Relaxed structures from a DFT study of a free-standing (001) film of 6 cation layers cut from tetragonal (P42/nmc) HfO2; indexed on a 3.6 × 3.6 × 5.2 Å cell, with 1 × (O replaced by 2 Cl) on each face per 25 Å² cell

They can include metastable forms, forms that only their symmetry keeps from distorting, and reference structures, such as a clean host or a free molecule. Many lattices were held, and may come from another functional. Learned potentials proposed many of the starting structures, and made any amorphous part.

A film (4 Cl, 12 Hf and 22 O atoms), relaxed in r2SCAN+rVV10:
38
Lattice="5.0421 0 0 0 5.0421 0 0 0 32.6" pbc="T T F"
Cl 4.103 2.15 6.998
Cl 1.448 0.598 8.072
Hf 4.86 2.28 9.249
O 4.098 4.044 9.167
Hf 2.531 4.738 10.043
O 1.298 3.138 10.445
O 3.539 1.463 10.505
O 1.157 0.718 11.346
O 3.409 3.961 11.783
Hf 2.279 2.249 12.174
Hf 4.925 4.909 12.671
O 3.907 1.559 13.208
O 1.22 3.519 13.467
O 1.247 1.044 13.957
O 3.951 4.104 14.395
Hf 4.961 2.359 14.926
Hf 2.334 4.898 15.253
O 3.303 1.572 15.812
O 0.993 3.637 16.22
O 0.897 1.128 16.566
O 3.446 3.982 16.962
Hf 2.252 2.402 17.534
Hf 4.98 4.903 17.899
O 3.545 1.196 18.426
O 1.498 3.847 18.889
O 1.096 1.363 19.221
O 4.201 4.14 19.729
Hf 2.596 0.27 20.177
Hf 0.422 2.806 20.584
O 3.763 1.714 20.911
O 1.965 3.877 21.524
O 1.348 1.311 21.961
O 4.722 3.465 22.524
Hf 3.032 2.417 22.721
Hf 0.53 0.037 23.373
O 3.765 0.756 23.391
Cl 2.153 3.478 24.709
Cl 0.562 0.86 25.602

A film (4 Cl, 12 Hf and 22 O atoms), relaxed in r2SCAN+rVV10:
38
Lattice="5.0421 0 0 0 5.0421 0 0 0 31.9" pbc="T T F"
Cl 1.194 4.542 6.991
O 0.274 1.89 8.586
Cl 3.635 4.538 8.58
Hf 1.219 0.343 9.223
Hf 4.22 2.651 9.972
O 2.517 1.618 10.165
O 0.761 3.885 10.753
O 0.184 1.272 11.153
O 3.429 3.479 11.769
Hf 1.75 2.369 12.056
Hf 4.628 4.89 12.526
O 2.943 0.95 12.839
O 1.146 3.804 13.477
O 0.625 1.364 13.731
O 3.906 4.268 14.452
Hf 2.181 0.271 14.714
Hf 0.01 2.771 15.162
O 3.323 1.758 15.448
O 1.566 3.87 16.132
O 1.032 1.264 16.336
O 4.371 3.315 17.157
Hf 2.595 2.364 17.364
Hf 0.397 4.921 17.763
O 3.64 0.757 17.998
O 1.928 3.809 18.773
O 1.402 1.369 18.932
O 4.79 4.481 19.808
Hf 2.971 0.248 20.019
O 3.809 2.094 20.318
Hf 0.698 2.758 20.28
O 2.136 3.874 21.382
O 1.603 1.272 21.553
O 3.961 0.519 22.323
Hf 3.248 2.383 22.375
O 5.041 3.147 22.356
Hf 0.736 4.934 22.801
Cl 2.461 3.534 24.393
Cl 0.431 0.943 24.909

A film (4 Cl, 12 Hf and 22 O atoms), relaxed in r2SCAN+rVV10:
38
Lattice="5.0421 0 0 0 5.0421 0 0 0 31.5" pbc="T T F"
Cl 4.549 1.319 6.984
Cl 1.653 3.601 7.511
O 4.142 4.132 8.843
Hf 4.94 2.417 9.047
Hf 2.459 4.786 9.524
O 3.253 1.63 9.872
O 0.943 1.018 10.539
O 1.019 3.528 10.511
O 3.294 4.133 11.282
Hf 2.305 2.263 11.687
Hf 0.029 4.806 12.006
O 4.075 1.614 12.496
O 1.374 3.527 13.101
O 1.377 1.007 13.198
O 4.081 4.135 13.793
Hf 5.03 2.279 14.276
Hf 2.34 4.786 14.623
O 3.304 1.604 15.114
O 0.959 3.527 15.696
O 0.959 1.006 15.804
O 3.304 4.125 16.386
Hf 2.34 2.265 16.877
Hf 5.03 4.8 17.224
O 4.081 1.615 17.707
O 1.377 3.528 18.302
O 1.374 1.006 18.399
O 4.075 4.135 19.005
Hf 0.029 2.285 19.494
Hf 2.306 4.784 19.813
O 3.295 1.612 20.218
O 1.019 1.007 20.989
O 0.943 3.539 20.961
O 3.253 4.151 21.628
Hf 2.459 2.265 21.976
Hf 4.94 4.938 22.453
O 4.142 1.611 22.657
Cl 1.653 1.08 23.989
Cl 4.549 3.84 24.516

A film (4 Cl, 12 Hf and 22 O atoms), relaxed in r2SCAN+rVV10:
38
Lattice="5.0421 0 0 0 5.0421 0 0 0 32.2" pbc="T T F"
Cl 0.881 2.662 7.015
Cl 3.472 4.683 7.53
Hf 4.856 2.962 9.117
Hf 2.303 0.432 9.542
O 0.434 1.139 9.585
O 3.071 2.225 9.563
O 1.189 3.822 10.375
O 3.79 4.356 10.561
O 2.011 0.995 11.564
Hf 2.682 2.921 11.652
Hf 0.185 0.148 11.909
O 4.368 1.946 12.161
O 1.295 3.615 13.007
O 3.747 4.13 13.222
O 0.79 0.87 13.828
Hf 4.856 2.594 14.212
Hf 2.265 4.793 14.598
O 3.377 1.426 14.934
O 1.186 3.306 15.616
O 3.769 3.714 15.936
O 1.345 0.728 16.304
Hf 2.657 2.155 16.833
Hf 0.185 4.486 17.292
O 3.672 0.705 17.757
O 1.609 3.251 18.217
O 4.193 3.392 18.81
O 1.087 0.647 18.935
Hf 2.76 4.706 19.498
Hf 0.423 2.255 20.019
O 3.746 1.138 20.399
O 1.967 3.399 20.826
O 1.22 0.991 21.655
O 4.605 3.21 21.788
Hf 2.978 2.018 22.144
Hf 0.395 4.724 22.933
O 3.671 0.442 23.004
Cl 2.073 3.09 24.116
Cl 0.516 0.435 25.185

A film (4 Cl, 12 Hf and 22 O atoms), relaxed in r2SCAN+rVV10:
38
Lattice="5.0421 0 0 0 5.0421 0 0 0 32.4" pbc="T T F"
Cl 4.242 2.208 7.01
Cl 1.651 0.19 7.532
Hf 0.266 1.91 9.113
Hf 2.822 4.441 9.544
O 2.048 2.649 9.568
O 4.689 3.733 9.576
O 3.934 1.053 10.372
O 1.333 0.517 10.57
O 3.123 3.876 11.561
Hf 2.442 1.954 11.653
Hf 4.937 4.734 11.918
O 0.769 2.945 12.183
O 3.837 1.261 12.996
O 1.384 0.752 13.238
O 4.312 4.005 13.84
Hf 0.265 2.29 14.22
Hf 2.86 0.098 14.614
O 1.711 3.486 14.989
O 3.921 1.593 15.579
O 1.337 1.166 15.958
O 3.795 4.155 16.356
Hf 2.447 2.744 16.845
Hf 4.959 0.398 17.329
O 1.486 4.185 17.919
O 3.426 1.508 18.061
O 0.908 1.577 18.86
O 4.111 4.276 19.081
Hf 2.425 0.294 19.521
Hf 5.004 2.852 20.202
O 3.355 1.712 20.614
O 1.612 3.947 20.771
O 0.794 1.575 21.798
O 4.211 3.823 22.016
Hf 2.529 2.659 22.274
Hf 4.951 0.353 23.138
O 3.199 1.126 23.221
Cl 1.615 3.751 24.232
Cl 0.088 1.086 25.39
